Relaxed structures from a DFT study of N in place of O at the 180° domain wall on (110) in polar orthorhombic (Pca21) Hf0.5Zr0.5O2

They can include metastable forms and reference structures, such as a clean host or a free molecule. Learned potentials proposed many of the starting structures, and made any amorphous part.

The defect with the wall at one place (Hf36NO143Zr36, charge -1), relaxed in r2SCAN+rVV10:
216
Lattice="10.1258 0 0 5.0629 7.2776 0 0.0004 -2.2373 32.5797" pbc="T T T"
O 2.204 2.004 0.054
O 7.267 2.003 0.052
Zr 7.654 3.931 0.722
Zr 12.718 3.931 0.723
Zr 2.402 0.14 0.836
Zr 7.465 0.141 0.836
O 4.568 2.887 1.034
O 9.63 2.887 1.035
O 6.292 5.617 1.026
O 11.355 5.618 1.027
O 8.834 5.654 1.124
O 13.897 5.655 1.124
O 3.732 0.571 2.466
O 8.795 0.571 2.466
O 6.975 3.264 2.529
O 12.038 3.265 2.529
O 1.192 0.599 2.642
O 6.255 0.599 2.642
Hf 5.018 6.085 2.75
Hf 10.081 6.085 2.75
Hf 5.043 2.304 2.903
Hf 10.106 2.304 2.904
O 4.419 4.246 3.41
O 9.482 4.246 3.411
O 6.911 5.748 3.76
O 11.973 5.748 3.76
Zr 2.499 0.446 4.335
Zr 7.562 0.446 4.335
Zr 7.574 3.958 4.452
Zr 12.637 3.958 4.452
O 3.781 2.113 4.633
O 8.844 2.113 4.634
O 6.299 2.23 4.718
O 11.362 2.23 4.718
O 9.416 6.65 4.669
O 14.479 6.65 4.668
O 3.777 4.302 6.126
O 8.839 4.302 6.127
O 1.808 -0.167 6.165
O 6.87 -0.167 6.165
O 6.291 4.424 6.203
O 11.354 4.424 6.203
Hf 5.04 2.584 6.385
Hf 10.103 2.584 6.385
Hf 5.023 6.088 6.515
Hf 10.086 6.088 6.515
O 4.385 0.775 7.035
O 9.448 0.775 7.035
O 6.932 2.276 7.381
O 11.995 2.276 7.381
Zr 7.559 4.228 7.941
Zr 12.622 4.228 7.941
Zr 2.467 0.455 8.091
Zr 7.53 0.455 8.091
O 8.786 5.938 8.195
O 13.848 5.938 8.195
O 4.452 3.227 8.302
O 9.515 3.227 8.302
O 6.233 5.96 8.386
O 11.296 5.96 8.386
O 1.203 0.882 9.716
O 6.265 0.882 9.716
O 3.753 0.928 9.819
O 8.816 0.928 9.819
O 7.077 3.59 9.793
O 12.14 3.59 9.793
Hf 9.967 6.404 9.998
Hf 15.029 6.404 9.998
Hf 5.105 2.604 10.127
Hf 10.168 2.604 10.127
O 4.737 4.529 10.74
O 9.8 4.529 10.74
O 7.909 6.122 10.877
O 12.972 6.122 10.877
Zr 2.457 0.769 11.574
Zr 7.519 0.769 11.574
Zr 7.708 4.261 11.683
Zr 12.771 4.261 11.683
O 0.482 -0.27 11.863
O 5.545 -0.271 11.864
O 3.816 2.46 11.854
O 6.338 2.497 11.948
O 8.879 2.46 11.854
O 11.401 2.497 11.948
O 6.372 4.691 13.287
O 11.435 4.69 13.288
O 3.142 0.104 13.359
O 8.204 0.105 13.359
O 8.915 4.716 13.472
O 13.978 4.715 13.472
Hf 5.094 2.924 13.596
Hf 10.157 2.923 13.596
Hf 5.069 -0.856 13.749
Hf 10.131 -0.856 13.747
O 5.706 1.083 14.229
O 10.769 1.082 14.228
O 3.211 2.578 14.591
O 8.272 2.578 14.591
Zr 7.612 4.563 15.181
Zr 12.673 4.562 15.182
Zr 2.539 0.798 15.309
Zr 7.599 0.8 15.309
O 1.273 -1.045 15.457
O 6.336 -1.045 15.461
O 8.882 -0.917 15.55
O 5.763 3.482 15.491
O 10.825 3.48 15.491
O 3.821 -0.917 15.553
O 6.326 1.14 16.96
O 11.39 1.136 16.956
O 8.309 3.965 16.974
O 13.371 3.963 16.974
O 3.814 1.256 17.079
O 8.873 1.256 17.078
Hf 5.084 -0.581 17.242
Hf 10.141 -0.581 17.232
Hf 5.083 2.932 17.356
Hf 10.145 2.926 17.358
O 5.766 4.88 17.822
O 10.826 4.872 17.819
O 3.244 -0.901 18.257
O 8.302 -0.902 18.252
Zr 2.552 1.064 18.825
Zr 7.608 1.063 18.829
Zr 7.617 4.588 18.942
Zr 12.669 4.588 18.945
O 5.792 -0.038 19.149
O 10.837 -0.023 19.14
O 11.402 2.738 19.056
O 6.343 2.755 19.051
O 3.826 2.879 19.174
O 8.89 2.881 19.171
O 3.247 0.482 20.622
O 8.355 0.501 20.613
O 6.337 4.92 20.593
O 11.389 4.877 20.588
O 8.882 5.045 20.713
O 13.936 5.065 20.697
Hf 5.07 3.213 20.864
Hf 10.125 3.19 20.874
Hf 5.106 -0.568 21.032
Hf 10.161 -0.564 20.994
O 5.78 1.421 21.422
O 10.848 1.388 21.461
O 3.256 2.883 21.89
O 8.289 2.898 21.892
Zr 7.619 4.843 22.441
Zr 12.652 4.908 22.446
Zr 7.594 1.04 22.58
Zr 2.56 1.11 22.557
O 1.286 -0.743 22.708
N 6.35 -0.726 22.722
O 3.794 -0.62 22.828
O 8.938 -0.622 22.82
O 10.816 3.74 22.794
O 5.75 3.796 22.786
O 11.42 1.424 24.249
O 3.843 1.549 24.344
O 6.355 1.486 24.261
O 8.305 4.251 24.27
O 13.362 4.264 24.27
Hf 5.127 -0.282 24.436
O 8.901 1.54 24.36
Hf 10.165 -0.281 24.484
Hf 5.087 3.238 24.621
Hf 10.153 3.224 24.625
O 5.768 5.185 25.122
O 10.799 5.168 25.154
O 3.234 -0.594 25.538
O 8.319 -0.592 25.544
Zr 2.575 1.356 26.063
Zr 7.625 1.372 26.071
Zr 7.631 4.892 26.186
Zr 12.678 4.886 26.179
O 5.792 0.282 26.425
O 10.841 0.291 26.437
O 11.409 3.031 26.358
O 6.341 3.051 26.365
O 3.826 3.155 26.459
O 8.888 3.151 26.468
O 3.26 0.763 27.92
O 8.319 0.763 27.924
O 6.356 5.222 27.876
O 11.418 5.212 27.879
O 8.905 5.346 27.955
O 13.965 5.346 27.954
Hf 5.087 3.511 28.113
Hf 10.151 3.505 28.114
Hf 5.105 -0.262 28.239
Hf 10.162 -0.264 28.251
O 5.744 1.706 28.784
O 10.806 1.704 28.792
O 8.264 3.204 29.14
O 13.325 3.202 29.138
Zr 7.629 5.154 29.675
Zr 12.689 5.152 29.675
Zr 2.59 1.38 29.822
Zr 7.651 1.381 29.822
O 1.33 -0.417 29.948
O 6.393 -0.416 29.943
O 3.88 -0.397 30.142
O 8.942 -0.398 30.145
O 10.735 4.15 30.054
O 5.672 4.151 30.052
O 3.847 1.803 31.47
O 8.91 1.803 31.471
O 8.1 4.511 31.546
O 13.163 4.51 31.546
O 11.422 1.85 31.57
O 6.358 1.85 31.569
Hf 5.211 0.047 31.73
Hf 10.274 0.047 31.733
Hf 5.008 3.529 31.857
Hf 10.071 3.528 31.858
O 0.314 -1.827 32.496
O 5.378 -1.827 32.496

The defect with the wall at one place (Hf36NO143Zr36, charge -1), relaxed in r2SCAN+rVV10:
216
Lattice="10.1258 0 0 5.0629 7.2776 0 0.0004 -2.2373 32.5797" pbc="T T T"
O 2.267 2.011 0.03
O 7.33 2.011 0.03
Zr 7.72 3.935 0.727
Zr 12.782 3.936 0.725
Zr 2.467 0.15 0.836
Zr 7.53 0.15 0.836
O 4.631 2.896 1.016
O 9.694 2.896 1.017
O 6.36 5.626 1.007
O 11.422 5.627 1.007
O 8.901 5.663 1.103
O 13.963 5.664 1.102
O 3.802 0.58 2.441
O 8.866 0.58 2.441
O 7.035 3.27 2.512
O 12.097 3.271 2.51
O 1.26 0.604 2.624
O 6.323 0.605 2.624
Hf 5.082 6.089 2.749
Hf 10.145 6.09 2.749
Hf 5.107 2.31 2.899
Hf 10.168 2.31 2.902
O 4.471 4.249 3.38
O 9.535 4.249 3.383
O 6.968 5.745 3.742
O 12.031 5.746 3.74
Zr 2.563 0.452 4.332
Zr 7.628 0.451 4.333
Zr 7.638 3.965 4.461
Zr 12.698 3.964 4.457
O 3.839 2.122 4.61
O 8.902 2.122 4.616
O 9.478 6.652 4.644
O 14.542 6.65 4.644
O 6.356 2.246 4.703
O 11.419 2.247 4.7
O 1.865 -0.155 6.126
O 6.932 -0.15 6.127
O 3.851 4.309 6.102
O 8.91 4.31 6.11
O 6.366 4.416 6.226
O 11.422 4.427 6.22
Hf 5.092 2.586 6.382
Hf 10.157 2.584 6.395
Hf 5.093 6.089 6.508
Hf 10.152 6.1 6.511
O 4.412 0.768 6.976
O 9.477 0.76 6.981
O 6.932 2.262 7.409
O 12.012 2.267 7.385
Zr 7.637 4.221 7.976
Zr 12.68 4.235 7.962
Zr 2.549 0.47 8.088
Zr 7.621 0.476 8.094
O 8.887 5.922 8.211
O 13.952 5.914 8.209
O 4.403 3.147 8.289
O 9.472 3.145 8.289
O 6.341 6.02 8.326
O 11.4 6.053 8.328
O 11.96 3.678 9.736
O 3.817 0.812 9.753
O 8.88 0.789 9.762
O 1.269 0.917 9.8
O 6.906 3.643 9.772
O 6.341 0.933 9.861
Hf 5.078 6.358 10.009
Hf 10.137 6.37 10.028
Hf 5.077 2.607 10.141
Hf 10.159 2.593 10.199
O 4.392 4.548 10.602
O 9.412 4.563 10.596
O 11.951 6.049 11.066
O 6.89 6.065 11.061
Zr 7.597 0.727 11.593
Zr 2.503 0.791 11.59
Zr 12.648 4.214 11.728
Zr 7.599 4.27 11.716
O 4.41 -0.334 11.943
O 9.45 -0.35 11.94
O 3.856 2.418 11.862
O 8.837 2.425 11.862
O 6.333 2.548 11.976
N 11.404 2.53 11.96
O 1.876 0.118 13.435
O 6.918 0.156 13.424
O 8.882 4.596 13.387
O 13.942 4.582 13.406
O 6.335 4.709 13.51
O 11.4 4.729 13.54
Hf 5.077 2.882 13.639
Hf 10.164 2.875 13.592
Hf 5.074 -0.881 13.768
Hf 10.145 -0.885 13.771
O 4.404 1.073 14.278
O 9.473 1.065 14.267
O 6.918 2.571 14.699
O 11.987 2.571 14.733
Zr 7.621 4.524 15.226
Zr 12.672 4.53 15.232
Zr 2.546 0.768 15.341
Zr 7.622 0.776 15.341
O 8.898 6.204 15.508
O 13.96 6.207 15.503
O 1.284 -0.965 15.623
O 6.354 -0.945 15.624
O 4.402 3.454 15.593
O 9.447 3.455 15.6
O 3.823 1.103 17.031
O 8.887 1.096 17.031
O 6.341 1.237 17.114
O 11.399 1.231 17.119
O 6.921 3.93 17.078
O 11.98 3.934 17.086
Hf 5.093 -0.604 17.271
Hf 10.155 -0.608 17.272
Hf 5.078 2.901 17.407
Hf 10.14 2.903 17.398
O 4.431 4.87 17.943
O 9.498 4.875 17.949
O 1.915 -0.91 18.299
O 6.977 -0.908 18.3
Zr 2.552 1.041 18.832
Zr 7.616 1.04 18.833
Zr 7.591 4.546 18.979
Zr 12.651 4.545 18.983
O 3.786 2.749 19.104
O 8.85 2.748 19.099
O 4.507 0.042 19.21
O 9.569 0.037 19.211
O 6.3 2.769 19.302
O 11.364 2.768 19.305
O 6.332 4.969 20.628
O 11.395 4.97 20.63
O 2.079 0.399 20.703
O 7.141 0.399 20.703
O 8.884 5.016 20.727
O 13.947 5.015 20.728
Hf 4.969 3.213 20.89
Hf 10.031 3.212 20.887
Hf 5.17 -0.582 21.014
Hf 10.234 -0.584 21.015
O 4.802 1.34 21.655
O 9.863 1.339 21.654
O 7.973 2.932 21.789
O 13.038 2.932 21.791
Zr 7.587 4.86 22.458
Zr 12.649 4.86 22.459
Zr 2.713 1.07 22.572
Zr 7.776 1.07 22.572
O 3.886 -0.731 22.762
O 8.949 -0.731 22.763
O 5.612 3.817 22.771
O 10.674 3.815 22.77
O 1.344 -0.694 22.861
O 6.407 -0.694 22.861
O 6.446 1.501 24.203
O 11.509 1.5 24.203
O 8.265 4.193 24.265
O 13.328 4.193 24.265
O 3.923 1.528 24.378
O 8.986 1.528 24.378
Hf 5.16 -0.263 24.486
Hf 10.223 -0.263 24.486
Hf 5.134 3.234 24.64
Hf 10.197 3.234 24.639
O 5.758 5.175 25.148
O 10.821 5.175 25.147
O 3.266 -0.6 25.495
O 8.329 -0.6 25.496
Zr 2.615 1.375 26.07
Zr 7.678 1.376 26.07
Zr 7.666 4.887 26.187
Zr 12.729 4.887 26.188
O 5.824 0.302 26.404
O 10.887 0.302 26.404
O 6.396 3.042 26.369
O 11.459 3.042 26.369
O 3.879 3.158 26.453
O 8.942 3.159 26.453
O 3.306 0.762 27.9
O 8.369 0.762 27.9
O 6.401 5.231 27.861
O 11.464 5.231 27.861
O 8.95 5.353 27.937
O 14.013 5.353 27.937
Hf 5.137 3.513 28.119
Hf 10.2 3.513 28.119
Hf 5.154 -0.26 28.249
Hf 10.217 -0.26 28.249
O 5.791 1.704 28.77
O 10.855 1.704 28.77
O 8.308 3.205 29.115
O 13.37 3.205 29.115
Zr 7.681 5.157 29.675
Zr 12.744 5.157 29.675
Zr 2.646 1.384 29.825
Zr 7.71 1.384 29.825
O 1.391 -0.41 29.929
O 6.454 -0.41 29.929
O 5.725 4.157 30.037
O 10.788 4.157 30.037
O 3.943 -0.389 30.121
O 9.006 -0.389 30.121
O 3.911 1.811 31.449
O 8.974 1.811 31.449
O 8.162 4.518 31.527
O 13.225 4.519 31.527
O 6.423 1.858 31.552
O 11.486 1.858 31.552
Hf 5.273 0.055 31.731
Hf 10.336 0.055 31.732
Hf 5.071 3.533 31.86
Hf 10.134 3.533 31.86
O 0.376 -1.819 32.474
O 5.439 -1.819 32.474

The defect with the wall at one place (Hf36NO143Zr36, charge -1), relaxed in r2SCAN+rVV10:
216
Lattice="10.1258 0 0 5.0629 7.2776 0 0.0004 -2.2373 32.5797" pbc="T T T"
O 2.205 2.005 0.043
O 7.268 2.005 0.043
Zr 7.658 3.931 0.73
Zr 12.721 3.931 0.73
Zr 2.405 0.143 0.843
Zr 7.468 0.143 0.843
O 4.568 2.888 1.028
O 9.63 2.888 1.028
O 6.296 5.62 1.02
O 11.359 5.62 1.019
O 8.839 5.658 1.115
O 13.902 5.658 1.116
O 3.736 0.572 2.459
O 8.8 0.572 2.459
O 6.973 3.265 2.521
O 12.036 3.265 2.521
O 1.196 0.599 2.634
O 6.259 0.599 2.634
Hf 5.02 6.084 2.757
Hf 10.083 6.084 2.756
Hf 5.043 2.303 2.908
Hf 10.106 2.303 2.908
O 4.416 4.244 3.398
O 9.479 4.244 3.398
O 11.977 5.746 3.749
O 6.913 5.746 3.75
Zr 2.5 0.444 4.342
Zr 7.563 0.444 4.342
Zr 7.573 3.956 4.46
Zr 12.636 3.956 4.46
O 3.779 2.114 4.627
O 8.841 2.115 4.626
O 6.296 2.23 4.709
O 11.359 2.23 4.709
O 9.418 6.651 4.662
O 14.481 6.65 4.662
O 3.781 4.302 6.117
O 8.842 4.303 6.118
O 1.806 -0.167 6.159
O 6.869 -0.167 6.158
O 6.293 4.425 6.197
O 11.356 4.425 6.195
Hf 5.042 2.581 6.392
Hf 10.104 2.582 6.391
Hf 5.023 6.086 6.522
Hf 10.085 6.086 6.52
O 4.382 0.772 7.025
O 9.446 0.773 7.023
O 6.935 2.273 7.369
O 11.996 2.275 7.37
Zr 7.558 4.225 7.947
Zr 12.624 4.227 7.944
Zr 2.464 0.455 8.1
Zr 7.53 0.453 8.099
O 8.781 5.939 8.188
O 13.846 5.939 8.189
O 4.454 3.226 8.295
O 9.515 3.228 8.294
O 6.229 5.961 8.382
O 11.292 5.96 8.378
O 1.198 0.886 9.709
O 6.26 0.881 9.705
O 3.747 0.929 9.818
O 8.815 0.931 9.815
O 7.074 3.586 9.787
O 12.142 3.594 9.785
Hf 9.96 6.404 10.003
Hf 15.031 6.406 10.016
Hf 5.1 2.599 10.133
Hf 10.165 2.606 10.132
O 4.738 4.525 10.731
O 9.8 4.53 10.727
O 7.911 6.121 10.871
O 12.981 6.122 10.869
Zr 2.445 0.764 11.587
Zr 7.516 0.766 11.578
Zr 7.696 4.259 11.69
Zr 12.773 4.263 11.687
O 8.871 2.465 11.85
O 0.502 -0.282 11.868
O 5.555 -0.277 11.857
O 3.807 2.464 11.85
O 6.325 2.484 11.941
O 11.394 2.508 11.935
O 6.361 4.653 13.282
O 11.436 4.692 13.291
O 3.178 0.121 13.351
O 8.187 0.103 13.359
O 8.905 4.735 13.452
O 13.976 4.716 13.469
Hf 5.072 2.909 13.606
Hf 10.141 2.931 13.596
Hf 5.079 -0.861 13.747
Hf 10.146 -0.864 13.789
O 5.71 1.077 14.234
O 10.765 1.109 14.197
O 3.185 2.587 14.588
O 8.275 2.571 14.582
Zr 12.673 4.548 15.167
Zr 7.58 4.617 15.171
Zr 2.509 0.74 15.312
Zr 7.597 0.812 15.285
O 6.336 -1.051 15.472
N 1.275 -1.033 15.48
O 5.74 3.451 15.508
O 10.798 3.507 15.499
O 3.859 -0.924 15.555
O 8.844 -0.921 15.562
O 6.34 1.135 16.978
O 11.4 1.196 16.991
O 13.352 3.945 16.993
O 8.282 3.956 16.993
O 3.823 1.24 17.091
O 8.889 1.249 17.074
Hf 5.093 -0.579 17.217
Hf 10.177 -0.579 17.171
Hf 10.136 2.941 17.347
Hf 5.077 2.927 17.351
O 5.721 4.862 17.887
O 10.816 4.878 17.857
O 3.251 -0.899 18.281
O 8.288 -0.9 18.273
Zr 2.55 1.074 18.801
Zr 7.626 1.06 18.792
Zr 7.6 4.59 18.909
Zr 12.679 4.594 18.918
O 6.336 2.731 19.086
O 11.394 2.751 19.094
O 5.771 -0.017 19.162
O 10.849 -0.027 19.15
O 3.817 2.863 19.199
O 8.881 2.868 19.191
O 3.248 0.476 20.636
O 8.316 0.477 20.632
O 6.348 4.91 20.614
O 11.411 4.92 20.611
O 8.892 5.038 20.724
O 13.958 5.039 20.723
Hf 5.091 3.204 20.842
Hf 10.152 3.21 20.841
Hf 5.085 -0.559 20.979
Hf 10.153 -0.557 20.968
O 5.766 1.392 21.489
O 10.829 1.394 21.482
O 3.256 2.891 21.915
O 8.318 2.89 21.914
Zr 7.62 4.855 22.435
Zr 12.685 4.856 22.435
Zr 2.556 1.1 22.555
Zr 7.62 1.099 22.555
O 1.276 -0.744 22.706
O 6.34 -0.745 22.711
O 3.823 -0.623 22.834
O 8.887 -0.622 22.831
O 5.778 3.764 22.791
O 10.842 3.765 22.789
O 6.352 1.423 24.247
O 11.414 1.422 24.246
O 8.317 4.264 24.265
O 13.38 4.266 24.265
O 8.896 1.55 24.354
O 3.833 1.55 24.355
Hf 5.091 -0.283 24.481
Hf 10.153 -0.284 24.479
Hf 5.091 3.227 24.614
Hf 10.155 3.228 24.613
O 5.769 5.183 25.112
O 10.83 5.183 25.113
O 3.25 -0.594 25.542
O 8.313 -0.594 25.541
Zr 2.561 1.363 26.076
Zr 7.625 1.364 26.075
Zr 7.624 4.883 26.19
Zr 12.687 4.883 26.19
O 6.343 3.043 26.343
O 11.406 3.043 26.342
O 5.775 0.285 26.429
O 10.838 0.285 26.428
O 3.826 3.155 26.458
O 8.889 3.155 26.458
O 3.256 0.763 27.916
O 8.319 0.763 27.916
O 6.35 5.214 27.866
O 11.412 5.214 27.866
O 8.898 5.346 27.951
O 13.96 5.346 27.951
Hf 5.082 3.505 28.12
Hf 10.145 3.505 28.119
Hf 5.098 -0.266 28.254
Hf 10.161 -0.267 28.253
O 5.744 1.704 28.776
O 10.808 1.704 28.775
O 8.258 3.2 29.129
O 13.321 3.201 29.129
Zr 7.624 5.15 29.681
Zr 12.686 5.15 29.681
Zr 2.589 1.378 29.83
Zr 7.652 1.378 29.83
O 1.331 -0.417 29.938
O 6.394 -0.417 29.938
O 5.668 4.151 30.046
O 10.731 4.151 30.046
O 3.882 -0.396 30.137
O 8.945 -0.396 30.137
O 3.85 1.805 31.463
O 8.913 1.805 31.463
O 8.1 4.511 31.54
O 13.163 4.511 31.539
O 6.361 1.851 31.563
O 11.424 1.851 31.563
Hf 5.212 0.048 31.738
Hf 10.275 0.048 31.738
Hf 5.011 3.528 31.864
Hf 10.073 3.528 31.864
O 0.315 -1.826 32.486
O 5.378 -1.826 32.486

The defect with the wall at one place (Hf36NO143Zr36, charge -1), relaxed in r2SCAN+rVV10:
216
Lattice="10.1258 0 0 5.0629 7.2776 0 0.0004 -2.2373 32.5797" pbc="T T T"
O 2.208 2.005 0.043
O 7.271 2.005 0.044
Zr 7.659 3.931 0.731
Zr 12.722 3.931 0.731
Zr 2.408 0.143 0.842
Zr 7.471 0.143 0.842
O 4.572 2.891 1.029
O 9.635 2.891 1.028
O 6.299 5.62 1.019
O 11.362 5.62 1.019
O 8.841 5.657 1.115
O 13.904 5.657 1.115
O 3.743 0.574 2.452
O 8.806 0.574 2.453
O 6.977 3.265 2.524
O 12.04 3.265 2.524
O 1.2 0.599 2.636
O 6.263 0.599 2.636
Hf 5.023 6.085 2.756
Hf 10.086 6.085 2.754
Hf 5.048 2.305 2.907
Hf 10.111 2.306 2.907
O 4.416 4.244 3.399
O 9.478 4.244 3.398
O 6.91 5.741 3.752
O 11.972 5.741 3.752
Zr 2.506 0.447 4.337
Zr 7.57 0.446 4.338
Zr 7.579 3.96 4.464
Zr 12.642 3.961 4.465
O 3.782 2.117 4.624
O 8.845 2.117 4.624
O 6.298 2.241 4.715
O 11.361 2.241 4.714
O 9.418 6.643 4.654
O 14.481 6.643 4.655
O 1.809 -0.155 6.136
O 6.872 -0.156 6.136
O 3.784 4.301 6.128
O 8.846 4.301 6.126
O 6.3 4.417 6.231
O 11.364 4.417 6.231
Hf 5.037 2.581 6.391
Hf 10.099 2.582 6.39
Hf 5.031 6.089 6.52
Hf 10.095 6.089 6.516
O 4.361 0.762 6.987
O 9.424 0.763 6.989
O 6.888 2.267 7.41
O 11.951 2.267 7.409
Zr 7.561 4.228 7.979
Zr 12.627 4.226 7.98
Zr 2.496 0.465 8.093
Zr 7.561 0.465 8.095
O 8.835 5.91 8.224
O 13.897 5.91 8.228
O 4.357 3.151 8.308
O 9.419 3.155 8.306
O 6.287 6.021 8.328
O 11.349 6.019 8.329
O 3.779 0.806 9.737
O 8.84 0.808 9.739
O 1.227 0.939 9.823
O 6.296 0.93 9.827
O 6.86 3.625 9.792
O 11.93 3.627 9.795
Hf 5.041 6.368 10.039
Hf 10.102 6.368 10.023
Hf 5.023 2.59 10.158
Hf 10.084 2.6 10.155
O 9.434 4.566 10.644
O 4.373 4.559 10.65
O 6.934 6.062 10.993
O 11.989 6.057 11.002
Zr 2.491 0.742 11.571
Zr 7.572 0.726 11.579
Zr 7.518 4.238 11.733
Zr 12.593 4.242 11.739
O 3.716 2.45 11.825
O 8.776 2.455 11.816
O 4.455 -0.257 11.923
O 9.521 -0.258 11.922
O 6.227 2.457 12.01
O 11.284 2.485 12.012
O 6.254 4.653 13.331
O 2.012 0.136 13.398
O 7.072 0.08 13.415
O 8.811 4.732 13.435
O 11.326 4.668 13.355
O 13.877 4.715 13.455
Hf 4.898 2.904 13.644
Hf 9.94 2.918 13.635
Hf 0.06 -0.896 13.823
Hf 5.11 -0.885 13.757
O 4.75 1.03 14.373
O 9.746 1.048 14.35
O 2.838 2.63 14.518
O 7.867 2.634 14.489
Zr 12.583 4.541 15.197
Zr 7.503 4.609 15.209
Zr 2.629 0.717 15.333
Zr 7.698 0.785 15.296
O 3.862 -1.044 15.504
O 8.848 -1.032 15.503
O 5.512 3.503 15.512
O 10.586 3.52 15.503
N 1.29 -0.978 15.582
O 6.344 -0.994 15.587
O 6.376 1.198 16.942
O 11.442 1.247 16.964
O 8.184 3.886 17.014
O 13.251 3.882 17.014
O 3.857 1.213 17.123
O 8.918 1.224 17.1
Hf 5.106 -0.565 17.222
Hf 10.18 -0.565 17.182
Hf 5.059 2.932 17.381
Hf 10.123 2.935 17.381
O 5.67 4.858 17.923
O 10.763 4.87 17.888
O 8.246 -0.906 18.248
O 3.227 -0.91 18.262
Zr 2.544 1.076 18.802
Zr 7.617 1.067 18.792
Zr 7.584 4.59 18.916
Zr 12.661 4.592 18.923
O 5.761 -0.004 19.149
O 10.839 -0.015 19.144
O 6.328 2.728 19.12
O 11.387 2.745 19.129
O 3.808 2.859 19.21
O 8.872 2.864 19.203
O 3.235 0.469 20.636
O 8.303 0.471 20.629
O 6.337 4.92 20.623
O 11.399 4.931 20.618
O 8.883 5.038 20.726
O 13.948 5.04 20.724
Hf 5.084 3.207 20.85
Hf 10.145 3.212 20.851
Hf 5.077 -0.557 20.98
Hf 10.146 -0.556 20.971
O 5.751 1.388 21.497
O 10.813 1.39 21.494
O 3.244 2.891 21.917
O 8.306 2.889 21.918
Zr 7.613 4.856 22.438
Zr 12.679 4.858 22.437
Zr 2.549 1.099 22.557
Zr 7.613 1.098 22.556
O 1.271 -0.744 22.713
O 6.334 -0.745 22.715
O 3.819 -0.622 22.834
O 8.883 -0.622 22.83
O 5.771 3.765 22.795
O 10.836 3.766 22.794
O 6.348 1.424 24.249
O 11.41 1.424 24.249
O 8.313 4.264 24.268
O 13.376 4.266 24.267
O 8.892 1.55 24.355
O 3.829 1.55 24.356
Hf 5.087 -0.283 24.483
Hf 10.149 -0.283 24.481
Hf 5.087 3.227 24.618
Hf 10.15 3.227 24.617
O 5.764 5.183 25.115
O 10.826 5.183 25.116
O 3.246 -0.594 25.542
O 8.309 -0.594 25.541
Zr 2.558 1.363 26.077
Zr 7.622 1.364 26.077
Zr 7.622 4.883 26.191
Zr 12.685 4.883 26.192
O 6.341 3.043 26.345
O 11.403 3.043 26.345
O 5.772 0.286 26.43
O 10.835 0.285 26.429
O 3.823 3.155 26.46
O 8.886 3.154 26.46
O 3.254 0.762 27.917
O 8.317 0.762 27.917
O 6.348 5.215 27.868
O 11.411 5.215 27.868
O 8.896 5.346 27.951
O 13.959 5.346 27.951
Hf 5.081 3.505 28.121
Hf 10.144 3.505 28.12
Hf 5.097 -0.266 28.255
Hf 10.16 -0.266 28.255
O 5.743 1.703 28.777
O 10.806 1.703 28.777
O 8.258 3.2 29.13
O 13.32 3.2 29.13
Zr 7.623 5.15 29.681
Zr 12.686 5.15 29.681
Zr 2.589 1.379 29.831
Zr 7.652 1.379 29.831
O 1.331 -0.417 29.939
O 6.394 -0.417 29.939
O 5.668 4.151 30.046
O 10.732 4.151 30.046
O 3.882 -0.396 30.137
O 8.945 -0.396 30.137
O 3.851 1.805 31.463
O 8.914 1.805 31.463
O 8.102 4.511 31.539
O 13.165 4.511 31.539
O 6.362 1.851 31.564
O 11.425 1.851 31.563
Hf 5.213 0.048 31.738
Hf 10.276 0.048 31.738
Hf 5.012 3.527 31.865
Hf 10.075 3.527 31.864
O 0.317 -1.826 32.486
O 5.38 -1.826 32.486
